Relaxed point defects in Na3ZnBe2P3 (Cmcm)

Each is one defect in a periodic cell, named by the atoms that it adds and removes. Nearby atoms may have rearranged, and its site needn't be the most stable one. Unless it was free, the lattice is the bulk crystal's, which may come from another functional.

One interstitial Zn atom (Be12Na18P18Zn7, charge +2), relaxed in r2SCAN:
55
Lattice="0 6.5537 -8.7244 5.6761 -3.2769 -8.7244 -5.6761 -3.2769 -8.7244" pbc="T T T"
Na -0.134 -0.048 -21.806
P 2.028 1.021 -19.871
Be 1.905 -1.071 -19.768
Zn 0.044 2.165 -19.76
Be 3.78 2.185 -19.764
P 0.01 -2.064 -19.662
P -1.985 1.034 -19.651
Be -1.894 -1.085 -19.647
Zn -0.012 -4.357 -19.536
Be -3.779 2.158 -19.525
Na 1.901 -2.796 -17.541
Na 0.015 0.017 -17.49
Na -1.492 3.028 -17.539
Na 5.272 3.093 -17.547
Na -3.74 -0.049 -17.449
P 0.079 -4.488 -15.353
Zn 0.017 -2.15 -15.275
P 2.023 -1.003 -15.279
Be -1.841 1.102 -15.274
Be 1.926 1.103 -15.268
P 0.045 2.09 -15.279
P -3.641 2.317 -15.326
P 3.682 2.269 -15.279
P -1.989 -1.003 -15.232
Na 1.932 -3.117 -13.084
Na -3.769 0.012 -13.09
Na 0.005 0.001 -13.083
Na 3.786 0.003 -13.084
Na -1.743 3.187 -13.085
Na 1.926 3.306 -13.088
Na -1.919 -3.245 -13.046
P -1.986 1.037 -10.959
P 0.005 4.472 -10.962
P 3.682 -2.249 -10.938
P 0.012 -2.079 -10.909
Be 1.903 -1.076 -10.915
P 2.027 1.022 -10.894
Zn 0.036 2.167 -10.928
Be -1.859 -1.065 -10.792
P -3.659 -2.253 -10.537
Na 1.915 -3.264 -8.76
Na -1.904 3.298 -8.793
Na 0.076 0.037 -8.725
Na 3.745 0.05 -8.721
Zn -3.744 -2.177 -8.185
Zn 0.027 -2.159 -6.553
Be 3.799 -2.184 -6.557
P -2.032 -1.031 -6.619
Be -1.879 1.116 -6.565
Zn 0.014 4.398 -6.565
P 2.032 -1.003 -6.502
Be 1.921 1.108 -6.524
P 0.028 2.093 -6.528
Be -3.752 -2.174 -6.015
Na 0 0.007 -4.364

One interstitial Zn atom (Be12Na18P18Zn7, charge +1, atomic moments summing to 0.3 μB), relaxed in r2SCAN:
55
Lattice="0 6.5537 -8.7244 5.6761 -3.2769 -8.7244 -5.6761 -3.2769 -8.7244" pbc="T T T"
Na -0.072 -0.015 -21.825
P 0.03 -2.075 -19.666
Be 1.924 -1.078 -19.74
P -1.959 1.02 -19.653
P 2.047 1.012 -19.748
Zn 0.064 2.152 -19.735
Be 3.797 2.177 -19.733
Zn 0.009 -4.372 -19.554
Be -1.873 -1.095 -19.65
Be -3.757 2.144 -19.546
Na 1.922 -2.779 -17.505
Na -3.751 -0.028 -17.457
Na 0.013 0.011 -17.472
Na 3.78 0.028 -17.487
Na -1.496 3.024 -17.517
Na 5.256 3.098 -17.516
P 0.017 -4.466 -15.344
Zn -0.006 -2.147 -15.26
P -2.005 -0.995 -15.257
Be -1.868 1.107 -15.263
Be 1.912 1.111 -15.251
P 0.03 2.097 -15.251
P -3.652 2.297 -15.329
P 3.672 2.276 -15.256
P 2.013 -0.999 -15.25
Na -1.901 -3.277 -13.081
Na 1.926 -3.186 -13.093
Na -3.761 0.019 -13.098
Na 0.009 0.003 -13.078
Na 3.789 0.004 -13.078
Na -1.815 3.242 -13.095
Na 1.926 3.32 -13.09
P -1.969 1.028 -10.955
P 3.691 -2.256 -10.939
P 0.035 -2.092 -10.911
Be 1.918 -1.084 -10.914
P 2.037 1.021 -10.897
Zn 0.043 2.167 -10.928
P 0.02 4.468 -10.944
Be -1.836 -1.079 -10.821
P -3.632 -2.268 -10.632
Na 1.91 -3.253 -8.736
Na 0.055 0.012 -8.727
Na 3.759 0.028 -8.721
Zn -3.754 -2.16 -8.286
Be 3.78 -2.161 -6.552
P -2.023 -1.018 -6.601
Zn 0.007 4.402 -6.554
Zn 0.005 -2.14 -6.544
P 2.005 -0.995 -6.543
Be -1.883 1.115 -6.542
Be 1.903 1.115 -6.543
P 0.009 2.102 -6.534
Be -3.783 -2.154 -6.152
Na 0.002 -0.001 -4.365

P in place of one Na atom (Be12Na17P19Zn6, charge +2), loosely relaxed in r2SCAN:
54
Lattice="0 6.5537 -8.7244 5.6761 -3.2769 -8.7244 -5.6761 -3.2769 -8.7244" pbc="T T T"
Na -0.02 0.051 -21.808
P 1.978 1.008 -19.68
P 0.008 -2.066 -19.598
Be 1.894 -1.091 -19.642
Be -3.91 2.145 -19.635
Be 3.735 2.184 -19.647
Zn 0.044 2.252 -19.577
Zn -0.036 -4.37 -19.467
Be -1.907 -1.114 -19.455
P -2.049 1.13 -19.387
P -2.461 2.873 -17.762
Na 3.735 -0.021 -17.491
Na 1.97 -3.161 -17.398
Na 0.144 0.013 -17.399
P -3.549 2.295 -15.85
Be -1.77 1.072 -15.393
P 0.038 -4.46 -15.272
Zn 0.047 -2.15 -15.252
P -1.977 -1.013 -15.284
P 2.053 -1 -15.263
Be 1.958 1.105 -15.229
P 0.069 2.079 -15.237
P 3.729 2.292 -15.236
Na 1.922 -3.261 -13.119
Na -1.858 -3.223 -13.096
Na -3.754 -0.015 -13.12
Na 0.022 0.007 -13.126
Na 3.83 0.048 -13.079
Na -1.85 3.313 -13.139
Na 1.856 3.274 -13.097
P 0.048 -2.033 -10.993
P -2.024 1.008 -10.971
P 3.684 -2.256 -10.878
Be -1.816 -1.088 -10.85
Be 1.93 -1.062 -10.949
P 2.018 1.047 -10.891
Zn -0.017 2.14 -10.948
P -0.073 4.443 -10.92
P -3.59 -2.32 -10.603
Na 5.482 -3.27 -8.73
Na 1.887 -3.241 -8.686
Na 0.015 -0.035 -8.702
Na 1.808 3.083 -8.728
Na 3.738 -0.014 -8.636
Be -3.722 -2.097 -6.692
Zn 0.011 4.391 -6.732
Zn -0.012 -2.184 -6.595
Be 3.808 -2.154 -6.522
P -1.968 -0.977 -6.527
P 2.013 -1.019 -6.465
Be -1.851 1.128 -6.504
Be 1.933 1.089 -6.519
P 0.063 2.111 -6.495
Na -0.073 -0.031 -4.384

P in place of one Na atom (Be12Na17P19Zn6, charge -2), loosely relaxed in r2SCAN:
54
Lattice="0 6.5537 -8.7244 5.6761 -3.2769 -8.7244 -5.6761 -3.2769 -8.7244" pbc="T T T"
Na 0.001 -0.15 -21.762
P 0.001 -2.092 -19.659
Be -3.805 2.197 -19.66
Zn 0.005 2.154 -19.656
Be 3.799 2.193 -19.657
Be -1.894 -1.1 -19.642
Be 1.892 -1.096 -19.647
P -2.019 1.016 -19.608
P 2.028 1.014 -19.607
Zn 0.009 -4.455 -19.336
Na 0.003 -0.039 -17.454
Na -3.803 0.06 -17.459
Na 3.804 0.054 -17.456
Na -2.063 3.261 -17.479
Na 2.061 3.261 -17.479
P 0.014 -5.111 -16.751
P -2.009 -1.079 -15.348
P 2.012 -1.09 -15.327
Be -1.891 1.037 -15.258
Be 1.909 1.035 -15.259
P 0.011 2.023 -15.285
Zn -0.004 -2.21 -15.161
P 3.657 2.159 -15.171
P -3.651 2.153 -15.145
P 0.006 -4.464 -14.62
Na -2.023 -3.328 -13.104
Na 2.025 -3.305 -13.099
Na -3.805 -0.051 -13.089
Na 3.808 -0.053 -13.087
Na 0.003 -0.001 -13.094
Na -1.925 3.289 -13.138
Na 1.937 3.279 -13.144
P -3.648 -2.264 -11.088
P 3.658 -2.26 -11.071
P 0.003 -2.096 -10.969
Be -1.896 -1.116 -10.986
Be 1.895 -1.114 -10.982
Zn 0.005 2.177 -10.961
P -0.001 4.463 -10.974
P -1.993 1.015 -10.938
P 2.001 1.009 -10.948
Na 0.002 -0.038 -8.805
Na 3.712 0.041 -8.797
Na -3.702 0.053 -8.789
Be -3.917 -2.264 -6.703
Be 3.938 -2.268 -6.718
P -2.031 -1.084 -6.662
P 2.031 -1.094 -6.673
Zn 0 -2.209 -6.641
Be -1.878 1.023 -6.617
Be 1.896 1.022 -6.629
P 0.009 2.025 -6.626
Zn 0 4.358 -6.574
Na 0.002 0.019 -4.382

P in place of one Na atom (Be12Na17P19Zn6, charge -4), relaxed in r2SCAN:
54
Lattice="0 6.5537 -8.7244 5.6761 -3.2769 -8.7244 -5.6761 -3.2769 -8.7244" pbc="T T T"
Na 0.001 -0.061 -21.841
Be -1.888 -1.061 -19.56
Be 1.874 -1.063 -19.577
P 2.04 1.045 -19.588
P -2.033 1.057 -19.57
Zn 0.005 2.177 -19.617
Zn 0.004 -4.392 -19.537
P -0.007 -2.062 -19.532
Na 3.59 -0.104 -17.359
Na -0.001 0.043 -17.41
Na -1.993 3.286 -17.414
Na 1.998 3.287 -17.412
Na -3.593 -0.082 -17.349
P 0.001 2.097 -15.336
P 0.005 -4.467 -15.206
Zn -0.003 -2.177 -15.172
P -1.992 -1.002 -15.196
P 1.991 -1.013 -15.209
Be -1.87 1.127 -15.212
Be 1.873 1.126 -15.215
P -3.645 2.269 -15.116
P 3.637 2.273 -15.114
Na -3.842 0.069 -13.098
Na 3.836 0.065 -13.096
Na 2.106 3.16 -13.051
Na -2.005 -3.331 -13.042
Na 2.014 -3.334 -13.046
Na -0.004 0.171 -12.99
Na -2.1 3.143 -13.048
P -0.009 4.514 -12.282
P 3.673 -2.22 -10.954
P -3.673 -2.233 -10.946
P -0.008 -2.039 -10.944
Be -1.922 -1.046 -10.915
Be 1.912 -1.041 -10.921
P -1.988 1.106 -10.853
Be -1.56 5.354 -10.867
Be 1.557 5.374 -10.86
P 1.99 1.098 -10.844
Zn 0.004 2.584 -10.793
P -0.006 4.662 -9.445
Na -3.801 -0.052 -8.725
Na 3.799 -0.055 -8.723
Na 0.005 0.016 -8.692
Zn -0.007 4.545 -7.046
P -2.022 -0.991 -6.661
P 2.024 -0.994 -6.646
Be -1.881 1.1 -6.552
Be -3.77 -2.173 -6.546
Be 3.78 -2.176 -6.539
Be 1.895 1.104 -6.548
P 0.006 2.137 -6.512
Zn -0.007 -2.123 -6.047
Na 0.021 0.39 -4.406

P in place of one Na atom (Be12Na17P19Zn6, charge +1, atomic moments summing to 0.5 μB), loosely relaxed in r2SCAN:
54
Lattice="0 6.5537 -8.7244 5.6761 -3.2769 -8.7244 -5.6761 -3.2769 -8.7244" pbc="T T T"
Na -0.006 0.042 -21.855
P -1.96 0.96 -19.781
P 0.043 -2.116 -19.661
Be -1.869 -1.145 -19.677
Be 1.911 -1.1 -19.655
P 2.004 1.003 -19.663
Zn -0.003 2.187 -19.615
Be 3.778 2.159 -19.617
Zn -0.018 -4.398 -19.475
Be -3.746 2.078 -19.481
P -2.682 3.008 -17.585
Na 0.043 0.033 -17.47
Na 3.741 -0.02 -17.489
Na 1.977 -3.165 -17.394
P -3.625 2.339 -15.63
Be -1.802 1.115 -15.351
P 0.016 -4.429 -15.308
Zn 0.023 -2.126 -15.263
P -1.993 -0.978 -15.274
P 2.034 -0.991 -15.268
P 3.693 2.296 -15.301
Be 1.93 1.115 -15.246
P 0.048 2.096 -15.211
Na -1.879 -3.288 -13.079
Na 1.904 -3.265 -13.085
Na -3.769 0.002 -13.095
Na 0.019 0.004 -13.093
Na 3.825 0.001 -13.087
Na -1.851 3.326 -13.108
Na 1.895 3.297 -13.112
P 0.035 -2.078 -10.97
P -1.995 1.005 -10.957
P 3.689 -2.276 -10.875
Be 1.913 -1.098 -10.932
P 2.031 1.002 -10.899
Zn 0.022 2.146 -10.934
P -0.005 4.447 -10.868
Be -1.814 -1.097 -10.817
P -3.605 -2.299 -10.546
Na 1.933 3.169 -8.782
Na 1.844 -3.274 -8.723
Na 5.492 -3.273 -8.726
Na 0.023 -0.018 -8.704
Na 3.744 0.025 -8.688
Zn -0.014 4.404 -6.694
Zn -0.018 -2.165 -6.581
Be -3.729 -2.056 -6.646
Be 3.795 -2.145 -6.561
P 2.005 -0.998 -6.517
P -1.965 -0.944 -6.462
Be -1.856 1.147 -6.485
Be 1.925 1.112 -6.533
P 0.055 2.125 -6.492
Na -0.011 -0.045 -4.336

P in place of one Na atom (Be12Na17P19Zn6, charge -1, atomic moments summing to 0.5 μB), loosely relaxed in r2SCAN:
54
Lattice="0 6.5537 -8.7244 5.6761 -3.2769 -8.7244 -5.6761 -3.2769 -8.7244" pbc="T T T"
Na 0.001 -0.17 -21.722
Zn 0.006 2.139 -19.659
Be -3.804 2.178 -19.655
Be 3.796 2.176 -19.653
P -0.003 -2.132 -19.595
Be -1.905 -1.118 -19.624
Be 1.897 -1.118 -19.627
P -2.012 0.997 -19.612
P 2.021 0.991 -19.611
Zn 0.007 -4.484 -19.495
Na 0.002 -0.014 -17.467
Na -2.029 3.256 -17.488
Na 2.026 3.259 -17.486
P 0.016 -5.156 -16.681
P -2.016 -1.064 -15.334
P 2.019 -1.076 -15.334
Be -1.884 1.052 -15.27
Be 1.908 1.051 -15.273
P 0.014 2.036 -15.288
Zn -0.001 -2.156 -15.194
P -3.655 2.19 -15.171
P 3.665 2.198 -15.183
P 0.004 -4.463 -14.623
Na -2.027 -3.317 -13.091
Na 2.035 -3.301 -13.089
Na -3.801 -0.048 -13.095
Na 0.004 0.006 -13.091
Na 3.802 -0.049 -13.093
Na -1.918 3.281 -13.12
Na 1.925 3.279 -13.125
P -3.641 -2.282 -11.071
P 3.651 -2.275 -11.059
P 0.001 -2.114 -10.988
Be -1.892 -1.124 -10.996
Be 1.888 -1.123 -10.99
P -1.991 1.002 -10.951
P 1.997 0.996 -10.954
Zn 0.005 2.17 -10.963
P -0.003 4.455 -10.968
Na -3.671 0.015 -8.82
Na 0.001 -0.032 -8.815
Na 3.675 0.011 -8.822
Na -1.856 3.324 -8.753
Na 1.862 3.332 -8.75
Be 3.868 -2.227 -6.654
P -2.011 -1.057 -6.65
P 2.013 -1.064 -6.657
Be -3.847 -2.224 -6.645
Zn 0.001 -2.208 -6.634
Be -1.869 1.046 -6.616
Be 1.887 1.047 -6.621
P 0.009 2.055 -6.619
Zn 0.002 4.379 -6.584
Na 0.004 -0.01 -4.393

P in place of one Na atom (Be12Na17P19Zn6, charge -3, atomic moments summing to 0.4 μB), relaxed in r2SCAN:
54
Lattice="0 6.5537 -8.7244 5.6761 -3.2769 -8.7244 -5.6761 -3.2769 -8.7244" pbc="T T T"
Na 0 -0.044 -21.821
P -0.001 -2.055 -19.552
Be -1.884 -1.053 -19.568
Be 1.881 -1.054 -19.579
P -2.023 1.065 -19.571
P 2.034 1.056 -19.582
Be -4.006 2.161 -19.566
Zn 0.006 2.189 -19.603
Be 4.001 2.151 -19.569
Zn 0.006 -4.386 -19.549
Na 3.605 -0.083 -17.358
Na -0.001 0.03 -17.41
Na -3.601 -0.067 -17.35
P 0 2.09 -15.298
P 0.003 -4.468 -15.214
Zn -0.004 -2.18 -15.183
P -1.996 -1.012 -15.204
P 1.991 -1.021 -15.214
Be -1.876 1.111 -15.218
Be 1.879 1.11 -15.218
P -3.65 2.257 -15.167
P 3.639 2.263 -15.154
Na -3.814 0.056 -13.088
Na 3.812 0.053 -13.086
Na -2.077 3.181 -13.085
Na 2.072 3.193 -13.081
Na -1.968 -3.315 -13.04
Na 1.973 -3.314 -13.041
Na 0.001 0.136 -12.996
P -0.004 4.522 -12.058
P -3.66 -2.209 -10.951
P 3.665 -2.2 -10.951
P -0.004 -2.034 -10.921
Be -1.908 -1.038 -10.909
Be 1.903 -1.033 -10.908
P -1.989 1.107 -10.848
P 1.996 1.099 -10.84
Zn 0.008 2.467 -10.797
P -0.003 4.678 -9.583
Na -1.984 -3.265 -8.709
Na 1.994 -3.265 -8.702
Na 3.8 -0.054 -8.72
Na -3.801 -0.05 -8.723
Na 0.001 0.019 -8.697
Zn -0.01 4.493 -6.922
Be -3.786 -2.186 -6.554
P -2.031 -1.001 -6.608
P 2.023 -1.008 -6.598
Be 3.793 -2.187 -6.547
Be -1.887 1.098 -6.544
Be 1.895 1.099 -6.54
P 0.004 2.124 -6.528
Zn -0.01 -2.14 -6.242
Na 0.005 0.339 -4.419

P in place of one Be atom (Be11Na18P19Zn6, charge +3), loosely relaxed in r2SCAN:
54
Lattice="0 6.5537 -8.7244 5.6761 -3.2769 -8.7244 -5.6761 -3.2769 -8.7244" pbc="T T T"
Na -0.008 0.017 -21.736
Zn -0.011 -4.391 -19.663
Be 3.765 2.183 -19.667
P -0.015 -2.089 -19.629
Be -1.911 -1.096 -19.628
Be 1.876 -1.092 -19.604
P -2.015 1.016 -19.636
P 1.991 1.015 -19.631
Be -3.796 2.179 -19.625
Zn -0.014 2.161 -19.626
Na 3.777 0.093 -17.581
Na -3.735 0.026 -17.537
Na -0.084 0.019 -17.542
Na -1.903 3.195 -17.547
P 0.002 -4.472 -15.278
Zn -0.09 -2.222 -15.257
P -2.034 -0.985 -15.257
P 1.981 -1.027 -15.257
Be -1.887 1.105 -15.264
Be 1.945 1.162 -15.264
P 0.005 2.062 -15.262
P -3.636 2.278 -15.265
P 3.681 2.269 -15.274
Na -1.929 -3.297 -13
Na 1.82 -3.332 -12.96
Na -3.714 0.039 -12.977
Na -0.086 0.038 -12.974
Na 3.781 0.089 -12.962
Na -1.907 3.194 -12.976
Na 1.915 3.255 -13.019
P 3.664 -2.257 -10.992
P -3.681 -2.264 -10.899
P -0.021 -2.094 -10.918
Be -1.911 -1.099 -10.879
Be 1.88 -1.101 -10.948
P 1.993 1.01 -10.908
Zn -0.001 2.168 -10.884
P -0.018 4.463 -10.909
P -2.009 1.024 -10.826
Na -3.86 -0.05 -8.861
Na 0.086 -0.046 -8.861
Na 1.932 -3.279 -8.814
Na 3.772 -0.037 -8.817
P -1.971 -1.008 -6.556
P 2.039 -1.037 -6.553
Be -3.841 -2.171 -6.55
Zn 0.103 -2.201 -6.543
Be 3.806 -2.194 -6.54
Be 1.962 1.015 -6.544
P -1.887 1.112 -6.536
P 0.026 2.093 -6.543
Zn 0.001 4.475 -6.538
Na 0.084 -0.036 -4.236
Na -0.026 0.014 -0.087

P in place of one Be atom (Be11Na18P19Zn6, charge +2, atomic moments summing to 0.4 μB), relaxed in r2SCAN:
54
Lattice="0 6.5537 -8.7244 5.6761 -3.2769 -8.7244 -5.6761 -3.2769 -8.7244" pbc="T T T"
Na -0.005 0.01 -21.757
Zn -0.008 -4.387 -19.643
P -0.017 -2.088 -19.638
Be -1.912 -1.096 -19.634
Be 1.878 -1.095 -19.622
P -2.01 1.02 -19.637
P 1.997 1.013 -19.637
Be -3.793 2.182 -19.629
Zn -0.005 2.165 -19.629
Be 3.77 2.181 -19.643
Na -3.743 0.02 -17.537
Na -0.063 0.016 -17.54
Na -1.904 3.235 -17.539
P 1.949 -1.016 -15.377
P 0 -4.476 -15.252
Zn -0.072 -2.214 -15.261
P -2.03 -0.992 -15.268
Be -1.889 1.105 -15.278
Be 1.934 1.141 -15.266
P 0.004 2.071 -15.277
P -3.645 2.275 -15.283
P 3.678 2.26 -15.245
Na -1.913 -3.301 -13.021
Na 1.851 -3.329 -12.98
Na -3.738 0.02 -13.02
Na -0.052 0.023 -13.017
Na 3.762 0.06 -12.981
Na -1.908 3.227 -13.02
Na 1.909 3.262 -13.034
P -3.681 -2.262 -10.909
P 3.667 -2.256 -10.932
P -0.014 -2.089 -10.919
Be -1.909 -1.097 -10.898
Be 1.88 -1.099 -10.924
P -2.01 1.022 -10.873
P 1.993 1.011 -10.91
Zn -0.004 2.169 -10.898
P -0.013 4.468 -10.906
Na 1.932 -3.29 -8.774
Na -3.825 -0.028 -8.82
Na 0.036 -0.024 -8.823
Na 3.749 -0.027 -8.783
Na -1.895 3.307 -8.824
P -1.978 -1.035 -6.635
P 0.055 2.102 -6.623
Be -3.825 -2.168 -6.543
Zn 0.075 -2.186 -6.538
Be 3.801 -2.198 -6.515
P 2.033 -1.04 -6.521
Be 1.945 1.027 -6.535
Zn 0 4.45 -6.537
P -1.893 1.117 -6.307
Na 0.072 -0.017 -4.255
Na -0.003 0.019 -0.052

P in place of one Zn atom (Be12Na18P19Zn5, charge +3), relaxed in r2SCAN:
54
Lattice="0 6.5537 -8.7244 5.6761 -3.2769 -8.7244 -5.6761 -3.2769 -8.7244" pbc="T T T"
Na -0.001 -0.067 -21.709
Zn -0.004 -4.394 -19.616
P -0.012 -2.091 -19.582
Be -1.911 -1.098 -19.617
Be 1.885 -1.098 -19.622
P -2.01 1.017 -19.619
P 1.995 1.01 -19.629
Be -3.798 2.179 -19.624
Zn -0.004 2.167 -19.637
Be 3.772 2.179 -19.629
Na -0.005 0.056 -17.582
P 0.025 -4.322 -15.277
P -1.884 -1.074 -15.256
P 1.901 -1.091 -15.264
Be -1.819 1.149 -15.256
Be 1.854 1.139 -15.262
P 0.019 2.102 -15.271
P -3.67 2.257 -15.262
P 3.686 2.267 -15.269
P 0.004 -2.159 -15.245
Na -3.831 0.034 -12.988
Na 3.831 0.033 -12.986
Na 0.004 0.055 -12.951
Na -1.901 3.262 -13.029
Na 1.907 3.267 -13.032
Na -1.956 -3.325 -12.946
Na 1.948 -3.318 -12.949
P -3.682 -2.265 -10.893
P 3.67 -2.257 -10.902
P -0.011 -2.091 -10.948
Be -1.903 -1.1 -10.924
Be 1.882 -1.098 -10.924
P -2.005 1.018 -10.924
P 1.996 1.011 -10.918
Zn -0.002 2.172 -10.912
P -0.013 4.465 -10.92
Na -3.727 -0.038 -8.862
Na 3.725 -0.042 -8.866
Na -1.887 -3.289 -8.782
Na 1.892 -3.283 -8.78
Na 0.009 -0.008 -8.8
Na -1.853 3.305 -8.821
Na 1.846 3.306 -8.817
Na -0.004 6.495 -8.82
P 2.004 -1.017 -6.551
Be -3.682 -2.165 -6.542
Zn 0.013 -2.162 -6.535
Be 3.73 -2.155 -6.546
P -1.977 -1.012 -6.547
Be -1.849 1.03 -6.54
Be 1.889 1.03 -6.539
P 0.018 2.109 -6.542
Zn 0.005 4.403 -6.539
Na 0.004 0.013 -4.297

P in place of one Zn atom (Be12Na18P19Zn5, charge +2, atomic moments summing to 0.4 μB), relaxed in r2SCAN:
54
Lattice="0 6.5537 -8.7244 5.6761 -3.2769 -8.7244 -5.6761 -3.2769 -8.7244" pbc="T T T"
Na -0.002 -0.036 -21.757
Zn -0.001 -4.387 -19.63
P -0.011 -2.086 -19.624
Be -1.907 -1.096 -19.635
Be 1.884 -1.096 -19.639
P -2.005 1.02 -19.635
P 1.998 1.013 -19.637
Be -3.792 2.182 -19.63
Zn -0.001 2.167 -19.622
Be 3.771 2.181 -19.63
Na 0 0.012 -17.543
P -1.923 -1.067 -15.354
P 0.015 -4.361 -15.349
P 1.941 -1.074 -15.334
Be -1.831 1.12 -15.265
Be 1.856 1.119 -15.267
P -3.665 2.258 -15.274
P 3.678 2.261 -15.286
P 0.012 2.094 -15.243
P 0.008 -2.154 -15.032
Na -1.931 -3.309 -12.96
Na 1.933 -3.302 -12.964
Na -3.804 0.018 -13.032
Na 0.001 0.033 -12.954
Na 3.801 0.012 -13.026
Na -1.904 3.266 -13.041
Na 1.911 3.271 -13.047
P -3.676 -2.262 -10.896
P 3.671 -2.254 -10.899
P -0.009 -2.086 -10.887
Be -1.905 -1.096 -10.9
Be 1.886 -1.096 -10.9
P -2.006 1.02 -10.92
P 1.999 1.012 -10.917
Zn -0.001 2.171 -10.91
P -0.011 4.47 -10.915
Na -1.889 -3.284 -8.765
Na 1.896 -3.277 -8.761
Na -3.755 -0.008 -8.819
Na 0.007 -0.004 -8.766
Na 3.756 -0.015 -8.824
Na -1.879 3.292 -8.816
Na 1.877 3.295 -8.815
Be 3.749 -2.159 -6.552
Zn 0.003 4.398 -6.555
Be -3.715 -2.158 -6.546
Zn 0.013 -2.167 -6.518
P -1.985 -1.023 -6.527
P 2.009 -1.022 -6.529
Be -1.87 1.035 -6.54
Be 1.899 1.041 -6.545
P 0.01 2.101 -6.541
Na 0.006 0.005 -4.312
Na -0.001 -0.03 -0.09

Na in place of one P atom (Be12Na19P17Zn6, charge +2), relaxed in r2SCAN:
54
Lattice="0 6.5537 -8.7244 5.6761 -3.2769 -8.7244 -5.6761 -3.2769 -8.7244" pbc="T T T"
Na -0.037 0.015 -21.768
Be 3.744 2.216 -19.68
Zn -0.019 -4.353 -19.625
P -0.026 -2.05 -19.585
Be -1.927 -1.061 -19.609
Be 1.864 -1.064 -19.599
P -2.034 1.042 -19.614
P 1.97 1.043 -19.633
Be -3.8 2.205 -19.597
Zn -0.046 2.183 -19.62
Na -0.093 0.05 -17.465
P -0.062 -4.435 -15.289
Zn 0.025 -2.07 -15.288
P -1.99 -0.977 -15.278
Be -1.979 1.113 -15.277
Be 1.705 1.272 -15.276
P -3.778 2.219 -15.268
P -0.127 2.163 -15.278
P 3.57 2.208 -15.289
Na 2.836 -1.429 -15.227
Na -1.92 -3.247 -13.08
Na -0.1 0.049 -13.087
Na -1.972 3.267 -13.066
Na 1.866 3.334 -13.052
Na 1.788 -3.432 -12.995
Na -3.759 0.024 -13.048
Na 3.871 0.183 -12.914
P 3.65 -2.221 -11.002
P -0.031 -2.071 -10.983
Be 1.87 -1.073 -11.023
P 1.983 1.045 -10.972
Zn -0.018 2.206 -10.96
P -3.685 -2.237 -10.879
Be -1.918 -1.073 -10.918
P -2.026 1.054 -10.883
P -0.028 4.501 -10.9
Na 0.119 0.012 -9.047
Na -1.854 3.426 -8.927
Na -1.949 -3.285 -8.756
Na 1.851 -3.213 -8.814
Na 5.615 -3.244 -8.771
Na -3.838 -0.112 -8.84
Na 3.746 0.029 -8.763
Na 1.891 3.286 -8.756
Be -3.938 -2.264 -6.563
Be 3.704 -2.181 -6.559
Zn -0.071 -2.11 -6.556
P -2.18 -1.082 -6.56
P 1.941 -0.977 -6.568
Be -0.781 0.261 -6.566
Be 1.958 1.142 -6.55
Zn -0.094 4.384 -6.556
P 0.062 2.058 -6.529
Na 0.124 0.032 -4.095

Na in place of one P atom (Be12Na19P17Zn6, charge +4), relaxed in r2SCAN:
54
Lattice="0 6.5537 -8.7244 5.6761 -3.2769 -8.7244 -5.6761 -3.2769 -8.7244" pbc="T T T"
Na -0.036 -0.349 -21.53
Zn -0.011 2.16 -19.867
P -2.011 1.007 -19.767
P 1.984 1.004 -19.78
Be -3.805 2.165 -19.686
Be 3.759 2.171 -19.685
Be -1.923 -1.111 -19.574
Be 1.888 -1.112 -19.59
Zn -0.009 -4.396 -19.485
P -0.016 -2.113 -19.418
Na 0.012 0.168 -17.667
Na -1.804 3.109 -17.743
Na 1.755 3.172 -17.686
Zn 0.034 -1.589 -15.305
P -2.088 -1.034 -15.261
P 2.126 -0.923 -15.261
Be -1.821 1.046 -15.279
Be 1.913 1.18 -15.27
P 0.012 2.095 -15.316
P -3.599 2.223 -15.297
P 3.758 2.301 -15.257
Be -2.862 4.04 -15.338
Na 0.206 -5.005 -14.998
Na -2.096 -3.144 -13.001
Na 2.073 -3.077 -12.958
Na -3.798 -0.043 -12.956
Na 3.807 -0.008 -12.944
Na 0.007 0.102 -12.928
Na -1.853 3.137 -12.899
Na 1.826 3.2 -12.947
P -0.017 -2.096 -11.037
P -0.023 4.45 -10.965
Be -1.916 -1.104 -10.901
Be 1.877 -1.094 -10.881
P -2.003 1.013 -10.877
P 1.985 1.012 -10.864
Zn -0.005 2.161 -10.861
P -3.694 -2.269 -10.829
P 3.669 -2.255 -10.798
Na -0.027 6.358 -8.951
Na -0.028 0.017 -8.812
Na -3.634 0.1 -8.807
Na 3.619 0.08 -8.784
Na -1.9 3.32 -8.828
Na 1.901 3.291 -8.82
Be 3.066 -2.419 -6.616
Be 1.82 1.165 -6.558
Be -1.805 1.254 -6.553
Zn 0.057 4.442 -6.567
Zn -0.105 -2.186 -6.536
P 1.841 -0.904 -6.545
P -1.995 -0.801 -6.508
P 0.029 2.203 -6.518
Na -0.019 0.075 -4.252
